Relaxed structures: R-3m Th3N4(0001) on P63/mmc MoTe2(0001)

7 cells of Th3N4(0001) on 9 of MoTe2(0001), with [1-540] along [11-20]; the film is strained by +3.8% and +3.8% in the plane and −4.1% along its normal. The learned potential PET-MAD placed the film on the substrate, for up to three pairs of terminations. DFT then relaxed up to 6 Å on each side of the interface, with the rest of the substrate held and the rest of the film rigid, and the same atoms of each slab alone.

The interface (36 Mo, 56 N, 72 Te and 42 Th atoms), relaxed in r2SCAN+rVV10:
206
Lattice="10.6375 0 0 -5.3187 9.2123 0 0 0 57.6" pbc="T T F"
Te 1.768 1.024 7.135
Te 5.314 1.024 7.135
Te 8.86 1.024 7.135
Te -0.005 4.094 7.135
Te 3.541 4.094 7.135
Te 7.087 4.094 7.135
Te -1.778 7.165 7.135
Te 1.768 7.165 7.135
Te 5.314 7.165 7.135
Mo -0.007 2.048 8.924
Mo 3.539 2.048 8.924
Mo 7.085 2.048 8.924
Mo -1.78 5.119 8.924
Mo 1.766 5.119 8.924
Mo 5.312 5.119 8.924
Mo -3.553 8.19 8.924
Mo -0.007 8.19 8.924
Mo 3.539 8.19 8.924
Te 1.767 1.024 10.718
Te 5.313 1.024 10.718
Te 8.859 1.024 10.718
Te -0.006 4.094 10.718
Te 3.54 4.094 10.718
Te 7.086 4.094 10.718
Te -1.779 7.165 10.718
Te 1.767 7.165 10.718
Te 5.313 7.165 10.718
Te 0 2.047 14.196
Te 3.546 2.047 14.196
Te 7.092 2.047 14.196
Te -1.773 5.118 14.196
Te 1.773 5.118 14.196
Te 5.319 5.118 14.196
Te -3.546 8.189 14.196
Te 0 8.189 14.196
Te 3.546 8.189 14.196
Mo 1.773 1.024 15.991
Mo 5.319 1.024 15.991
Mo 8.865 1.024 15.991
Mo 0 4.094 15.991
Mo 3.546 4.094 15.991
Mo 7.092 4.094 15.991
Mo -1.773 7.165 15.991
Mo 1.773 7.165 15.991
Mo 5.319 7.165 15.991
Te 0 2.047 17.786
Te 3.546 2.047 17.786
Te 7.092 2.047 17.786
Te -1.773 5.118 17.786
Te 1.773 5.118 17.786
Te 5.319 5.118 17.786
Te -3.546 8.189 17.786
Te 0 8.189 17.786
Te 3.546 8.189 17.786
Te 1.773 1.024 21.315
Te 5.319 1.024 21.315
Te 8.865 1.024 21.315
Te 0 4.094 21.315
Te 3.546 4.094 21.315
Te 7.092 4.094 21.315
Te -1.773 7.165 21.315
Te 1.773 7.165 21.315
Te 5.319 7.165 21.315
Mo 0 2.047 23.111
Mo 3.546 2.047 23.111
Mo 7.092 2.047 23.111
Mo -1.773 5.118 23.111
Mo 1.773 5.118 23.111
Mo 5.319 5.118 23.111
Mo -3.546 8.189 23.111
Mo 0 8.189 23.111
Mo 3.546 8.189 23.111
Te 1.773 1.024 24.906
Te 5.319 1.024 24.906
Te 8.865 1.024 24.906
Te 0 4.094 24.906
Te 3.546 4.094 24.906
Te 7.092 4.094 24.906
Te -1.773 7.165 24.906
Te 1.773 7.165 24.906
Te 5.319 7.165 24.906
Te 7.109 2.034 28.405
Te 0.001 2.074 28.405
Te 3.566 2.054 28.39
Te -1.796 5.11 28.404
Te 1.77 5.122 28.41
Te 5.315 5.118 28.407
Te -3.566 8.204 28.391
Te -0.005 8.166 28.392
Te 3.545 8.192 28.41
Mo 5.336 0.998 30.178
Mo 8.888 1.024 30.208
Mo 1.784 1.052 30.177
Mo -0.011 4.121 30.208
Mo 3.549 4.096 30.197
Mo 7.074 4.076 30.204
Mo -1.806 7.163 30.177
Mo 1.773 7.162 30.202
Mo 5.311 7.168 30.199
Te 3.582 2.031 31.968
Te 7.1 2.014 31.993
Te 0.026 2.078 31.993
Te -1.815 5.129 31.992
Te 1.771 5.121 32.004
Te 5.315 5.114 32.003
Te -3.556 8.229 31.969
Te -0.035 8.164 31.972
Te 3.549 8.194 32.005
N -0.218 4.863 34.986
N 9.629 0.89 35.076
N 6.583 3.578 35.075
N 2.767 2.22 35.169
N 3.555 6.184 35.174
N -3.26 7.478 35.2
N 0.535 8.856 35.166
Th 3.569 0.038 35.545
Th 7.371 1.411 35.517
Th 0.472 2.677 35.509
Th 4.316 3.976 35.493
Th -2.466 5.273 35.518
Th 1.244 6.607 35.489
Th 5.072 7.941 35.489
N -1.723 3.134 37.115
N 5.059 1.855 37.232
N 1.993 4.452 37.245
N -0.907 7.009 37.19
N 1.255 0.451 37.267
N 5.828 5.716 37.293
N 2.815 8.395 37.288
Th 9.651 0.895 38.345
Th 2.79 2.229 38.324
Th 6.547 3.58 38.347
Th 3.549 6.183 38.312
Th -3.315 7.49 38.328
Th 0.565 8.811 38.323
Th -0.216 4.886 38.364
N 3.56 0.042 39.449
N 7.359 1.359 39.449
N 0.521 2.675 39.449
N 4.32 3.991 39.449
N -2.518 5.307 39.449
N 1.281 6.623 39.449
N 5.08 7.939 39.449
Th 1.283 0.485 41.251
Th 5.082 1.801 41.251
Th -1.757 3.117 41.251
Th 2.042 4.433 41.251
Th 5.842 5.749 41.251
Th -0.997 7.065 41.251
Th 2.802 8.381 41.251
N 9.639 0.923 41.747
N 2.801 2.239 41.747
N 6.6 3.555 41.747
N -0.239 4.871 41.747
N 3.561 6.187 41.747
N -3.278 7.503 41.747
N 0.521 8.819 41.747
N 1.281 0.481 43.636
N 5.08 1.797 43.636
N -1.758 3.113 43.636
N 2.041 4.429 43.636
N 5.84 5.745 43.636
N -0.998 7.061 43.636
N 2.801 8.378 43.636
Th 9.637 0.92 44.132
Th 2.799 2.236 44.132
Th 6.598 3.552 44.132
Th -0.24 4.868 44.132
Th 3.559 6.184 44.132
Th -3.28 7.5 44.132
Th 0.519 8.816 44.132
N 3.564 0.042 45.931
N 7.363 1.358 45.931
N 0.525 2.674 45.931
N 4.324 3.99 45.931
N -2.514 5.306 45.931
N 1.285 6.622 45.931
N 5.084 7.938 45.931
Th 1.287 0.464 47.045
Th 5.086 1.78 47.045
Th -1.752 3.096 47.045
Th 2.047 4.412 47.045
Th 5.846 5.728 47.045
Th -0.992 7.044 47.045
Th 2.807 8.36 47.045
N 9.643 0.93 48.181
N 2.804 2.246 48.181
N 6.603 3.562 48.181
N -0.235 4.878 48.181
N 3.564 6.194 48.181
N -3.274 7.51 48.181
N 0.525 8.826 48.181
Th 3.572 0.035 49.979
Th 7.371 1.351 49.979
Th 0.533 2.667 49.979
Th 4.332 3.983 49.979
Th -2.507 5.299 49.979
Th 1.292 6.615 49.979
Th 5.092 7.931 49.979
N 1.287 0.475 50.419
N 5.086 1.792 50.419
N -1.752 3.107 50.419
N 2.047 4.424 50.419
N 5.846 5.74 50.419
N -0.992 7.056 50.419
N 2.807 8.372 50.419

The strained slab of R-3m Th3N4(0001) alone (56 N and 42 Th atoms), relaxed in r2SCAN+rVV10:
98
Lattice="10.6375 0 0 -5.3187 9.2123 0 0 0 30.24" pbc="T T F"
N 9.657 0.868 7.673
N 2.812 2.18 7.67
N 6.598 3.494 7.718
N -0.222 4.81 7.671
N 3.578 6.145 7.713
N -3.252 7.436 7.713
N 0.538 8.763 7.725
Th 7.388 1.304 8.127
Th 0.537 2.62 8.128
Th 4.315 3.936 8.133
Th -2.494 5.238 8.134
Th 1.29 6.556 8.126
Th 5.103 7.901 8.135
Th -1.751 9.211 8.126
N 1.305 0.419 9.842
N -1.755 3.054 9.843
N 2.059 4.386 9.839
N 5.059 1.739 9.875
N 5.855 5.692 9.886
N -0.965 6.976 9.872
N 2.832 8.355 9.873
Th 0.538 8.764 10.947
Th 9.638 0.867 10.974
Th 2.826 2.166 10.974
Th 6.608 3.503 10.954
Th -0.215 4.829 10.974
Th 3.584 6.134 10.957
Th -3.263 7.437 10.957
N 7.375 1.303 12.078
N 0.537 2.619 12.078
N 4.336 3.935 12.078
N -2.503 5.251 12.078
N 1.297 6.567 12.078
N 5.096 7.883 12.078
N -1.743 9.199 12.078
Th 1.299 0.429 13.88
Th 5.098 1.745 13.88
Th -1.741 3.061 13.88
Th 2.058 4.377 13.88
Th 5.858 5.693 13.88
Th -0.981 7.009 13.88
Th 2.818 8.325 13.88
N 9.655 0.867 14.376
N 2.817 2.183 14.376
N 6.616 3.499 14.376
N -0.223 4.815 14.376
N 3.576 6.131 14.376
N -3.262 7.447 14.376
N 0.537 8.763 14.376
N 1.297 0.425 16.266
N 5.096 1.741 16.266
N -1.742 3.058 16.266
N 2.057 4.373 16.266
N 5.856 5.69 16.266
N -0.983 7.006 16.266
N 2.816 8.322 16.266
Th 9.653 0.864 16.761
Th 2.815 2.18 16.761
Th 6.614 3.496 16.761
Th -0.224 4.812 16.761
Th 3.575 6.128 16.761
Th -3.264 7.444 16.761
Th 0.535 8.76 16.761
N 7.379 1.302 18.56
N 0.541 2.618 18.56
N 4.34 3.934 18.56
N -2.499 5.25 18.56
N 1.3 6.566 18.56
N 5.1 7.883 18.56
N -1.739 9.198 18.56
Th 1.303 0.408 19.675
Th 5.102 1.724 19.675
Th -1.736 3.04 19.675
Th 2.063 4.356 19.675
Th 5.862 5.672 19.675
Th -0.976 6.988 19.675
Th 2.823 8.304 19.675
N 9.659 0.874 20.81
N 2.82 2.19 20.81
N 6.619 3.506 20.81
N -0.219 4.822 20.81
N 3.58 6.138 20.81
N -3.259 7.455 20.81
N 0.541 8.771 20.81
Th 7.387 1.295 22.608
Th 0.548 2.611 22.608
Th 4.348 3.927 22.608
Th -2.491 5.243 22.608
Th 1.308 6.559 22.608
Th 5.107 7.875 22.608
Th -1.731 9.191 22.608
N 1.303 0.42 23.048
N 5.102 1.736 23.048
N -1.736 3.052 23.048
N 2.063 4.368 23.048
N 5.862 5.684 23.048
N -0.976 7 23.048
N 2.823 8.316 23.048
